Relaxed surfaces of CuZn3Ni4 (P4/mmm)

Miller indices refer to the conventional cell with roughly a = 5.3 Å, c = 3.2 Å. A slab's termination, or an adsorbate's site, needn't be the most stable one. Unless it was free, the lattice is the bulk crystal's, which may come from another functional.

A (201) slab (5 Cu, 20 Ni and 15 Zn atoms), relaxed in r2SCAN:
40
Lattice="5.3902 0 0 0 8.264 0 0 0 22.3234" pbc="T T F"
Zn 2.695 2.302 6.954
Zn 0 6.413 7.002
Zn 2.695 6.442 6.968
Cu 0 2.313 7.072
Ni 1.34 0.234 7.187
Ni 4.051 0.234 7.187
Ni 1.355 4.362 7.174
Ni 4.035 4.362 7.174
Ni 1.356 2.657 9.085
Ni 4.034 2.657 9.085
Cu 0 4.723 9.132
Zn 2.695 4.739 9.139
Ni 1.337 6.781 9.092
Ni 4.053 6.781 9.092
Zn 0 0.605 9.165
Zn 2.695 0.599 9.158
Ni 1.338 5.059 11.142
Ni 4.052 5.059 11.142
Ni 1.338 0.921 11.181
Ni 4.052 0.921 11.181
Zn 0 2.99 11.162
Zn 2.695 2.99 11.162
Cu 0 7.122 11.162
Zn 2.695 7.122 11.162
Zn 2.695 1.242 13.184
Cu 0 1.258 13.191
Ni 1.356 3.323 13.238
Ni 4.034 3.323 13.238
Zn 0 5.376 13.159
Zn 2.695 5.381 13.165
Ni 1.337 7.464 13.231
Ni 4.053 7.464 13.231
Ni 1.355 1.618 15.15
Ni 4.035 1.618 15.15
Ni 1.34 5.746 15.136
Ni 4.051 5.746 15.136
Cu 0 3.668 15.251
Zn 0 7.831 15.322
Zn 2.695 3.678 15.37
Zn 2.695 7.802 15.356

A (201) slab with H added as an adsorbate (10 Cu, 1 H, 40 Ni and 30 Zn atoms), relaxed in r2SCAN with the first 48 atoms held:
81
Lattice="5.3902 8.264 0 -5.3902 8.264 0 0 0 22.3234" pbc="T T F"
Zn -2.695 6.442 5.718
Zn 2.695 6.442 5.718
Zn -2.695 10.566 5.704
Zn 2.695 10.566 5.704
Cu 0 2.313 5.822
Zn 0 6.413 5.752
Cu 0 10.577 5.822
Zn 0 14.677 5.752
Ni -1.355 4.362 5.924
Ni 1.355 4.362 5.924
Ni -4.051 8.498 5.937
Ni -1.34 8.498 5.937
Ni 1.34 8.498 5.937
Ni 4.051 8.498 5.937
Ni -1.355 12.626 5.924
Ni 1.355 12.626 5.924
Ni -1.356 2.657 7.835
Ni 1.356 2.657 7.835
Ni -4.053 6.781 7.842
Ni -1.337 6.781 7.842
Ni 1.337 6.781 7.842
Ni 4.053 6.781 7.842
Ni -1.356 10.921 7.835
Ni 1.356 10.921 7.835
Zn 0 0.605 7.915
Zn -2.695 4.739 7.889
Cu 0 4.723 7.882
Zn 2.695 4.739 7.889
Zn -2.695 8.863 7.908
Zn 0 8.869 7.915
Zn 2.695 8.863 7.908
Cu 0 12.987 7.882
Zn 0 2.99 9.912
Ni -1.338 5.059 9.892
Ni 1.338 5.059 9.892
Zn -2.695 7.122 9.912
Cu 0 7.122 9.912
Zn 2.695 7.122 9.912
Ni -4.052 9.185 9.931
Ni -1.338 9.185 9.931
Ni 1.338 9.185 9.931
Ni 4.052 9.185 9.931
Zn -2.695 11.254 9.912
Zn 0 11.254 9.912
Zn 2.695 11.254 9.912
Ni -1.338 13.323 9.892
Ni 1.338 13.323 9.892
Cu 0 15.386 9.912
Cu 0 1.256 11.937
Zn -2.673 5.387 11.93
Zn 0 5.393 11.913
Zn 2.673 5.387 11.93
Zn -2.697 9.514 11.931
Cu 0 9.537 11.943
Zn 2.697 9.514 11.931
Zn 0 13.647 11.907
Ni -1.342 3.323 11.99
Ni 1.342 3.323 11.99
Ni -4.051 7.464 11.98
Ni -1.338 7.477 11.982
Ni 1.338 7.477 11.982
Ni 4.051 7.464 11.98
Ni -1.363 11.601 11.988
Ni 1.363 11.601 11.988
Ni -1.311 5.752 13.943
Ni 1.311 5.752 13.943
Ni -4.043 9.875 13.889
Ni -1.364 9.889 13.896
Ni 1.364 9.889 13.896
Ni 4.043 9.875 13.889
Ni -1.349 14.012 13.88
Ni 1.349 14.012 13.88
Cu 0 11.935 13.997
Cu 0 3.666 14.061
Zn -2.693 7.805 14.103
Zn 2.693 7.805 14.103
Zn 0 7.856 14.074
Zn -2.702 11.943 14.124
Zn 2.702 11.943 14.124
Zn 0 16.09 14.072
H 0 5.252 14.859

A (201) slab with H added as an adsorbate (10 Cu, 1 H, 40 Ni and 30 Zn atoms), relaxed in r2SCAN with the first 48 atoms held:
81
Lattice="5.3902 8.264 0 -5.3902 8.264 0 0 0 22.3234" pbc="T T F"
Zn -2.695 6.442 5.718
Zn 2.695 6.442 5.718
Zn -2.695 10.566 5.704
Zn 2.695 10.566 5.704
Cu 0 2.313 5.822
Zn 0 6.413 5.752
Cu 0 10.577 5.822
Zn 0 14.677 5.752
Ni -1.355 4.362 5.924
Ni 1.355 4.362 5.924
Ni -4.051 8.498 5.937
Ni -1.34 8.498 5.937
Ni 1.34 8.498 5.937
Ni 4.051 8.498 5.937
Ni -1.355 12.626 5.924
Ni 1.355 12.626 5.924
Ni -1.356 2.657 7.835
Ni 1.356 2.657 7.835
Ni -4.053 6.781 7.842
Ni -1.337 6.781 7.842
Ni 1.337 6.781 7.842
Ni 4.053 6.781 7.842
Ni -1.356 10.921 7.835
Ni 1.356 10.921 7.835
Zn 0 0.605 7.915
Zn -2.695 4.739 7.889
Cu 0 4.723 7.882
Zn 2.695 4.739 7.889
Zn -2.695 8.863 7.908
Zn 0 8.869 7.915
Zn 2.695 8.863 7.908
Cu 0 12.987 7.882
Zn 0 2.99 9.912
Ni -1.338 5.059 9.892
Ni 1.338 5.059 9.892
Zn -2.695 7.122 9.912
Cu 0 7.122 9.912
Zn 2.695 7.122 9.912
Ni -4.052 9.185 9.931
Ni -1.338 9.185 9.931
Ni 1.338 9.185 9.931
Ni 4.052 9.185 9.931
Zn -2.695 11.254 9.912
Zn 0 11.254 9.912
Zn 2.695 11.254 9.912
Ni -1.338 13.323 9.892
Ni 1.338 13.323 9.892
Cu 0 15.386 9.912
Zn -2.695 5.376 11.915
Zn 0.002 5.38 11.902
Zn 2.695 5.394 11.914
Zn -2.695 9.513 11.935
Zn 2.695 9.508 11.933
Zn -0.002 13.644 11.902
Cu 0.021 1.264 11.961
Ni -1.353 3.321 11.988
Ni 1.359 3.332 11.987
Ni -4.048 7.461 11.981
Ni -1.342 7.461 11.981
Ni 1.334 7.475 11.981
Ni 4.057 7.475 11.981
Cu -0.021 9.528 11.961
Ni -1.359 11.596 11.987
Ni 1.353 11.584 11.988
Ni -1.331 5.711 13.88
Ni 1.332 5.726 13.881
Ni 1.354 9.858 13.9
Ni 4.036 9.858 13.9
Ni -1.332 13.99 13.881
Ni 1.331 13.975 13.88
Cu 0.002 3.637 13.998
Ni -3.999 9.855 13.953
Ni -1.391 9.855 13.953
Cu -0.002 11.901 13.998
Zn -2.695 7.737 14.11
Zn 0 7.808 14.075
Zn 2.695 7.778 14.103
Zn 2.695 11.919 14.122
Zn -2.695 11.95 14.115
Zn 0 16.072 14.075
H -2.695 9.576 14.911

A (201) slab with H added as an adsorbate (10 Cu, 1 H, 40 Ni and 30 Zn atoms), relaxed in r2SCAN with the first 48 atoms held:
81
Lattice="5.3902 8.264 0 -5.3902 8.264 0 0 0 22.3234" pbc="T T F"
Zn -2.695 6.442 5.718
Zn 2.695 6.442 5.718
Zn -2.695 10.566 5.704
Zn 2.695 10.566 5.704
Cu 0 2.313 5.822
Zn 0 6.413 5.752
Cu 0 10.577 5.822
Zn 0 14.677 5.752
Ni -1.355 4.362 5.924
Ni 1.355 4.362 5.924
Ni -4.051 8.498 5.937
Ni -1.34 8.498 5.937
Ni 1.34 8.498 5.937
Ni 4.051 8.498 5.937
Ni -1.355 12.626 5.924
Ni 1.355 12.626 5.924
Ni -1.356 2.657 7.835
Ni 1.356 2.657 7.835
Ni -4.053 6.781 7.842
Ni -1.337 6.781 7.842
Ni 1.337 6.781 7.842
Ni 4.053 6.781 7.842
Ni -1.356 10.921 7.835
Ni 1.356 10.921 7.835
Zn 0 0.605 7.915
Zn -2.695 4.739 7.889
Cu 0 4.723 7.882
Zn 2.695 4.739 7.889
Zn -2.695 8.863 7.908
Zn 0 8.869 7.915
Zn 2.695 8.863 7.908
Cu 0 12.987 7.882
Zn 0 2.99 9.912
Ni -1.338 5.059 9.892
Ni 1.338 5.059 9.892
Zn -2.695 7.122 9.912
Cu 0 7.122 9.912
Zn 2.695 7.122 9.912
Ni -4.052 9.185 9.931
Ni -1.338 9.185 9.931
Ni 1.338 9.185 9.931
Ni 4.052 9.185 9.931
Zn -2.695 11.254 9.912
Zn 0 11.254 9.912
Zn 2.695 11.254 9.912
Ni -1.338 13.323 9.892
Ni 1.338 13.323 9.892
Cu 0 15.386 9.912
Cu 0 1.253 11.938
Zn -2.694 5.38 11.912
Zn 0 5.375 11.907
Zn 2.694 5.38 11.912
Zn -2.71 9.503 11.936
Cu 0 9.522 11.94
Zn 2.71 9.503 11.936
Zn 0 13.632 11.905
Ni -1.351 3.325 11.992
Ni 1.351 3.325 11.992
Ni -4.055 7.46 11.988
Ni -1.336 7.467 11.984
Ni 1.336 7.467 11.984
Ni 4.055 7.46 11.988
Ni -1.36 11.581 11.991
Ni 1.36 11.581 11.991
Ni -1.337 5.699 13.878
Ni 1.337 5.699 13.878
Ni -4.043 9.825 13.948
Ni -1.376 9.83 13.89
Ni 1.376 9.83 13.89
Ni 4.043 9.825 13.948
Ni -1.339 13.954 13.881
Ni 1.339 13.954 13.881
Cu 0 11.872 14.004
Cu 0 3.634 14.055
Zn -2.695 7.747 14.112
Zn 2.695 7.747 14.112
Zn 0 7.79 14.076
Zn -2.693 11.901 14.125
Zn 2.693 11.901 14.125
Zn 0 16.023 14.082
H 0 1.976 14.798

A (201) slab with CO added as an adsorbate (1 C, 10 Cu, 40 Ni, 1 O and 30 Zn atoms), relaxed in r2SCAN with the first 48 atoms held:
82
Lattice="5.3902 8.264 0 -5.3902 8.264 0 0 0 22.3234" pbc="T T F"
Zn -2.695 6.442 5.718
Zn 2.695 6.442 5.718
Zn -2.695 10.566 5.704
Zn 2.695 10.566 5.704
Cu 0 2.313 5.822
Zn 0 6.413 5.752
Cu 0 10.577 5.822
Zn 0 14.677 5.752
Ni -1.355 4.362 5.924
Ni 1.355 4.362 5.924
Ni -4.051 8.498 5.937
Ni -1.34 8.498 5.937
Ni 1.34 8.498 5.937
Ni 4.051 8.498 5.937
Ni -1.355 12.626 5.924
Ni 1.355 12.626 5.924
Ni -1.356 2.657 7.835
Ni 1.356 2.657 7.835
Ni -4.053 6.781 7.842
Ni -1.337 6.781 7.842
Ni 1.337 6.781 7.842
Ni 4.053 6.781 7.842
Ni -1.356 10.921 7.835
Ni 1.356 10.921 7.835
Zn 0 0.605 7.915
Zn -2.695 4.739 7.889
Cu 0 4.723 7.882
Zn 2.695 4.739 7.889
Zn -2.695 8.863 7.908
Zn 0 8.869 7.915
Zn 2.695 8.863 7.908
Cu 0 12.987 7.882
Zn 0 2.99 9.912
Ni -1.338 5.059 9.892
Ni 1.338 5.059 9.892
Zn -2.695 7.122 9.912
Cu 0 7.122 9.912
Zn 2.695 7.122 9.912
Ni -4.052 9.185 9.931
Ni -1.338 9.185 9.931
Ni 1.338 9.185 9.931
Ni 4.052 9.185 9.931
Zn -2.695 11.254 9.912
Zn 0 11.254 9.912
Zn 2.695 11.254 9.912
Ni -1.338 13.323 9.892
Ni 1.338 13.323 9.892
Cu 0 15.386 9.912
Cu 0 1.259 11.939
Zn -2.674 5.389 11.933
Zn 0 5.39 11.903
Zn 2.674 5.389 11.933
Zn -2.694 9.512 11.925
Cu 0 9.539 11.942
Zn 2.694 9.512 11.925
Zn 0 13.65 11.907
Ni -1.343 3.326 11.993
Ni 1.343 3.326 11.993
Ni -4.051 7.467 11.983
Ni -1.332 7.469 11.986
Ni 1.332 7.469 11.986
Ni 4.051 7.467 11.983
Ni -1.361 11.604 11.984
Ni 1.361 11.604 11.984
Ni -4.03 9.859 13.887
Ni -1.373 9.893 13.893
Ni 1.373 9.893 13.893
Ni 4.03 9.859 13.887
Ni -1.351 14.006 13.885
Ni 1.35 14.006 13.885
Ni -1.277 5.738 13.988
Ni 1.277 5.738 13.988
Cu 0 11.931 13.996
Cu 0 3.623 14.054
Zn -2.69 7.796 14.107
Zn 2.69 7.796 14.107
Zn 0 7.895 14.054
Zn -2.694 11.938 14.118
Zn 2.694 11.938 14.118
Zn 0 16.085 14.075
C 0.001 5.37 15.34
O 0 5.336 16.514

A (201) slab with CO added as an adsorbate (1 C, 10 Cu, 40 Ni, 1 O and 30 Zn atoms), relaxed in r2SCAN with the first 48 atoms held:
82
Lattice="5.3902 8.264 0 -5.3902 8.264 0 0 0 22.3234" pbc="T T F"
Zn -2.695 6.442 5.718
Zn 2.695 6.442 5.718
Zn -2.695 10.566 5.704
Zn 2.695 10.566 5.704
Cu 0 2.313 5.822
Zn 0 6.413 5.752
Cu 0 10.577 5.822
Zn 0 14.677 5.752
Ni -1.355 4.362 5.924
Ni 1.355 4.362 5.924
Ni -4.051 8.498 5.937
Ni -1.34 8.498 5.937
Ni 1.34 8.498 5.937
Ni 4.051 8.498 5.937
Ni -1.355 12.626 5.924
Ni 1.355 12.626 5.924
Ni -1.356 2.657 7.835
Ni 1.356 2.657 7.835
Ni -4.053 6.781 7.842
Ni -1.337 6.781 7.842
Ni 1.337 6.781 7.842
Ni 4.053 6.781 7.842
Ni -1.356 10.921 7.835
Ni 1.356 10.921 7.835
Zn 0 0.605 7.915
Zn -2.695 4.739 7.889
Cu 0 4.723 7.882
Zn 2.695 4.739 7.889
Zn -2.695 8.863 7.908
Zn 0 8.869 7.915
Zn 2.695 8.863 7.908
Cu 0 12.987 7.882
Zn 0 2.99 9.912
Ni -1.338 5.059 9.892
Ni 1.338 5.059 9.892
Zn -2.695 7.122 9.912
Cu 0 7.122 9.912
Zn 2.695 7.122 9.912
Ni -4.052 9.185 9.931
Ni -1.338 9.185 9.931
Ni 1.338 9.185 9.931
Ni 4.052 9.185 9.931
Zn -2.695 11.254 9.912
Zn 0 11.254 9.912
Zn 2.695 11.254 9.912
Ni -1.338 13.323 9.892
Ni 1.338 13.323 9.892
Cu 0 15.386 9.912
Cu 0 1.252 11.944
Zn -2.702 5.365 11.901
Zn 0 5.354 11.904
Zn 2.702 5.365 11.901
Zn -2.667 9.496 11.944
Cu 0 9.499 11.924
Zn 2.667 9.496 11.944
Zn 0 13.639 11.906
Ni -1.363 3.304 11.995
Ni 1.363 3.304 11.995
Ni -1.339 7.446 11.99
Ni 1.339 7.446 11.99
Ni -4.051 7.465 11.988
Ni 4.051 7.465 11.988
Ni -1.34 11.574 11.992
Ni 1.34 11.574 11.992
Ni -1.356 5.62 13.873
Ni 1.356 5.62 13.873
Ni -4.004 9.783 13.894
Ni 4.004 9.783 13.894
Ni -1.347 13.933 13.874
Ni 1.347 13.933 13.874
Cu 0 3.554 14.005
Ni -1.28 9.778 14.003
Ni 1.28 9.778 14.003
Cu 0 11.892 14.05
Zn 0 7.642 14.069
Zn -2.685 7.708 14.12
Zn 2.685 7.708 14.12
Zn -2.683 11.845 14.123
Zn 2.683 11.845 14.123
Zn 0 16.012 14.08
C 0 10.015 15.361
O 0 10.111 16.532

A (201) slab with CO added as an adsorbate (1 C, 10 Cu, 40 Ni, 1 O and 30 Zn atoms), relaxed in r2SCAN with the first 48 atoms held:
82
Lattice="5.3902 8.264 0 -5.3902 8.264 0 0 0 22.3234" pbc="T T F"
Zn -2.695 6.442 5.718
Zn 2.695 6.442 5.718
Zn -2.695 10.566 5.704
Zn 2.695 10.566 5.704
Cu 0 2.313 5.822
Zn 0 6.413 5.752
Cu 0 10.577 5.822
Zn 0 14.677 5.752
Ni -1.355 4.362 5.924
Ni 1.355 4.362 5.924
Ni -4.051 8.498 5.937
Ni -1.34 8.498 5.937
Ni 1.34 8.498 5.937
Ni 4.051 8.498 5.937
Ni -1.355 12.626 5.924
Ni 1.355 12.626 5.924
Ni -1.356 2.657 7.835
Ni 1.356 2.657 7.835
Ni -4.053 6.781 7.842
Ni -1.337 6.781 7.842
Ni 1.337 6.781 7.842
Ni 4.053 6.781 7.842
Ni -1.356 10.921 7.835
Ni 1.356 10.921 7.835
Zn 0 0.605 7.915
Zn -2.695 4.739 7.889
Cu 0 4.723 7.882
Zn 2.695 4.739 7.889
Zn -2.695 8.863 7.908
Zn 0 8.869 7.915
Zn 2.695 8.863 7.908
Cu 0 12.987 7.882
Zn 0 2.99 9.912
Ni -1.338 5.059 9.892
Ni 1.338 5.059 9.892
Zn -2.695 7.122 9.912
Cu 0 7.122 9.912
Zn 2.695 7.122 9.912
Ni -4.052 9.185 9.931
Ni -1.338 9.185 9.931
Ni 1.338 9.185 9.931
Ni 4.052 9.185 9.931
Zn -2.695 11.254 9.912
Zn 0 11.254 9.912
Zn 2.695 11.254 9.912
Ni -1.338 13.323 9.892
Ni 1.338 13.323 9.892
Cu 0 15.386 9.912
Zn -2.693 5.383 11.907
Zn 0 5.375 11.902
Zn 2.692 5.382 11.911
Zn -2.691 9.507 11.929
Cu -0.005 9.524 11.935
Zn 0.003 13.644 11.901
Cu -0.018 1.264 11.969
Ni -1.356 3.314 11.999
Ni 1.353 3.317 11.991
Ni -4.049 7.473 11.977
Ni -1.336 7.465 11.976
Ni 1.333 7.473 11.977
Ni 4.054 7.471 11.988
Zn 2.709 9.513 11.956
Ni -1.356 11.592 11.992
Ni 1.354 11.585 11.99
Ni -1.336 5.707 13.875
Ni 1.336 5.709 13.881
Ni -3.999 9.848 13.903
Ni -1.356 9.849 13.899
Ni 1.326 9.847 13.897
Ni -1.336 13.97 13.877
Ni 1.344 13.972 13.879
Cu 0.027 3.642 14.008
Cu -0.004 11.904 14.008
Zn 2.676 7.74 14.073
Zn -2.683 7.761 14.105
Zn -0.01 7.791 14.072
Ni 4.052 9.844 14.057
Zn -2.688 11.918 14.131
Zn 2.682 11.926 14.098
Zn 0.029 16.035 14.054
C 4.065 9.812 15.787
O 4.084 9.817 16.935
